Relaxed surfaces of CeInB2O6 (R-3)

Miller indices refer to the conventional cell with roughly a = 5.0 Å, c = 16.5 Å. A slab's termination, or an adsorbate's site, needn't be the most stable one. Unless it was free, the lattice is the bulk crystal's, which may come from another functional.

A (0001) slab (8 B, 4 Ce, 4 In and 24 O atoms), relaxed in r2SCAN:
40
Lattice="4.9813 0 0 0 8.6278 0 0 0 26.7148" pbc="T T F"
In 4.895 8.433 7.771
O 0.653 1.471 9.148
B 0.046 2.7 9.329
O 3.677 2.838 9.308
O 1.123 7.072 9.334
B 2.494 7.232 9.343
O 3.043 8.495 9.283
O 3.312 6.139 9.419
O 0.869 3.723 9.714
Ce 2.409 1.64 10.529
Ce 0.024 5.584 10.572
B 0.009 0.012 12.026
O 4.335 1.236 12.03
O 4.276 7.461 11.997
O 1.395 8.625 12.003
O 3.864 4.213 12.15
O 1.866 5.526 12.094
B 2.486 4.3 12.213
O 1.76 3.132 12.279
In 2.529 7.264 13.267
In 4.943 2.802 13.448
O 0.731 6.933 14.435
B 0.005 5.766 14.501
O 0.624 4.54 14.621
O 3.607 5.853 14.565
O 3.137 0.202 14.685
O 1.096 1.441 14.712
B 2.482 1.426 14.689
O 3.196 2.605 14.718
Ce 2.467 4.482 16.143
Ce 0.082 8.425 16.186
O 1.622 6.343 17.001
O 4.16 3.927 17.296
O 4.429 1.571 17.432
B 4.977 2.834 17.372
O 1.368 2.994 17.381
O 3.795 7.228 17.407
B 2.444 7.366 17.386
O 1.838 8.595 17.567
In 2.577 1.633 18.944

A (0001) slab (4 B, 2 Ce, 2 In and 12 O atoms, net moment 0.7 μB), relaxed in r2SCAN with the first 10 atoms held:
20
Lattice="4.9813 0 0 -2.4906 4.3139 0 0 0 25.4639" pbc="T T F"
Ce 2.491 1.438 10.574
B 0 0 12.106
O -0.589 1.244 12.064
O 1.708 3.181 12.064
O -1.119 4.202 12.064
In 0 2.876 13.357
B 2.491 1.438 14.608
O 3.08 0.194 14.651
O 1.119 1.55 14.651
O 3.273 2.57 14.651
In 0 0 7.662
O 0.703 1.692 9.203
O -1.377 2.859 9.203
B 0 2.876 9.19
O 0.674 4.076 9.203
Ce 0 0 16.236
O -0.652 1.68 17.366
B 0 2.876 17.419
O 1.362 2.909 17.366
O -0.709 4.039 17.366

A (10-17) slab (10 B, 5 Ce, 5 In and 30 O atoms, net moment 3 μB), relaxed in r2SCAN with the first 17 atoms held:
50
Lattice="4.9813 0 0 -2.4906 11.5029 0 0 0 26.3516" pbc="T T F"
O 1.119 5.829 11.642
B 2.491 5.906 11.733
O 1.901 1.069 11.966
In 0 4.042 12.132
O 3.08 7.015 12.298
B 2.491 2.178 12.53
O 3.863 2.255 12.622
O 1.708 3.148 13.116
Ce 0 0.178 13.176
O 0.783 8.71 13.236
O -1.372 9.604 13.73
B 0 9.681 13.821
O -0.589 4.844 14.054
In 2.491 7.817 14.22
O 0.589 10.79 14.386
B 0 5.953 14.618
O 1.372 6.03 14.71
In 2.559 7.797 7.804
O -0.687 4.82 8.048
O 1.455 5.797 8.452
B 0.074 5.865 8.483
O 1.16 1.347 8.968
O -0.523 7.001 9.014
Ce 2.594 3.935 9.073
O 3.827 1.884 9.458
B 0.205 2.096 9.584
O 1.975 8.726 10.027
In 2.559 0.309 10.106
O 0.618 3.241 10.255
B 2.577 9.883 10.404
O -1.014 9.991 10.361
O 1.84 10.933 10.947
Ce 0.015 7.864 11.04
O 3.258 4.92 11.133
O -0.749 6.978 15.176
O 0.617 0.823 15.375
Ce 2.492 4.025 15.444
B -0.073 1.942 15.872
O 3.512 1.858 15.951
O 0.578 3.08 16.142
O 1.867 8.62 16.086
In 2.423 0.053 16.252
B 2.286 9.761 16.769
O -1.335 9.966 16.888
O 2.92 5.125 17.208
Ce -0.106 7.915 17.274
O 1.328 10.504 17.38
B 2.417 6.193 17.893
O 1.064 6.37 18.027
O 3.238 7.2 18.361

A (10-14) slab (8 B, 4 Ce, 4 In and 24 O atoms, net moment 4 μB), relaxed in r2SCAN:
40
Lattice="4.9813 0 0 0 8.005 0 0 0 26.4523" pbc="T T F"
O 1.043 3.94 7.997
O 4.502 7.674 8.067
B 0.1 0.761 8.613
O 1.497 0.895 8.593
O 3.769 4.533 8.681
Ce 2.54 6.645 8.704
B 0.171 4.59 8.815
In 2.529 2.767 8.866
O 4.341 1.709 9.337
O 0.707 5.459 9.765
O 1.966 2.906 10.925
O 3.251 6.946 10.946
Ce 4.908 1.808 11.711
B 2.5 3.905 11.718
In 0.006 5.837 11.728
O 1.107 7.699 11.694
O 3.871 3.995 11.804
B 2.478 7.709 11.802
O 1.703 4.702 12.498
O 3.1 0.56 12.678
O 4.372 6.151 13.774
O 0.788 2.009 13.954
O 3.601 2.716 14.648
In 2.485 0.874 14.724
B 4.972 2.805 14.735
Ce 2.564 4.903 14.741
B 0.013 7.006 14.651
O 1.384 7.016 14.758
O 0.525 3.805 15.528
O 4.221 7.77 15.506
O 1.783 1.252 16.687
O 3.131 5.002 17.115
B 2.32 2.121 17.637
In 4.943 3.944 17.586
Ce 4.932 0.065 17.748
O 3.703 2.177 17.771
B 2.391 5.95 17.839
O 0.994 5.816 17.859
O 2.97 7.042 18.385
O 1.448 2.771 18.455

A (10-11) slab (12 B, 6 Ce, 6 In and 36 O atoms, net moment 2 μB), relaxed in r2SCAN:
60
Lattice="4.9813 0 0 0 11.5002 0 0 0 28.1659" pbc="T T F"
In 0.055 8.623 7.439
O 3.719 10.503 8.197
O 1.113 5.601 8.349
O 3.92 4.628 8.817
O 1.409 9.96 8.825
B 0.261 4.788 9.056
B 2.736 10.157 9.083
O 4.231 7.412 9.798
O 1.855 1.24 9.863
Ce 2.57 5.864 9.878
Ce 0.05 11.493 9.856
O 0.848 4.274 10.21
O 3.196 10.129 10.395
B 2.502 1.753 10.938
O 3.891 1.807 10.971
O 1.305 7.618 11.036
B 4.903 7.662 10.955
In 0.027 3.401 11.944
O 3.285 4.782 11.911
O 0.713 10.548 11.991
O 1.796 2.112 12.088
O 4.183 7.862 12.134
In 2.432 9.175 12.071
O 1.137 5.031 12.98
B 2.511 5.007 13.029
O 3.574 10.76 13.104
B 4.951 10.767 13.128
O 4.367 2.558 13.859
O 1.832 8.318 13.95
Ce 2.491 1.079 14.083
Ce 0 6.829 14.083
O 3.149 5.34 14.216
O 0.615 11.1 14.307
B 0.031 2.891 15.038
O 1.407 2.898 15.062
B 2.47 8.651 15.137
O 3.845 8.627 15.186
O 0.798 5.796 16.031
O 3.185 0.046 16.078
In 2.549 4.483 16.095
O 4.268 3.11 16.175
In 4.954 10.257 16.222
O 1.697 8.876 16.255
O 3.676 6.04 17.13
O 1.09 0.351 17.195
B 2.48 0.405 17.228
B 0.078 5.996 17.211
O 1.785 3.529 17.771
O 4.133 9.384 17.956
O 3.127 0.918 18.303
Ce 4.931 2.165 18.31
Ce 2.411 7.794 18.288
O 0.75 6.246 18.368
B 2.246 3.501 19.083
B 4.72 8.87 19.11
O 3.572 3.698 19.341
O 1.061 9.03 19.349
O 3.868 8.057 19.817
O 1.263 3.154 19.969
In 4.927 5.035 20.727
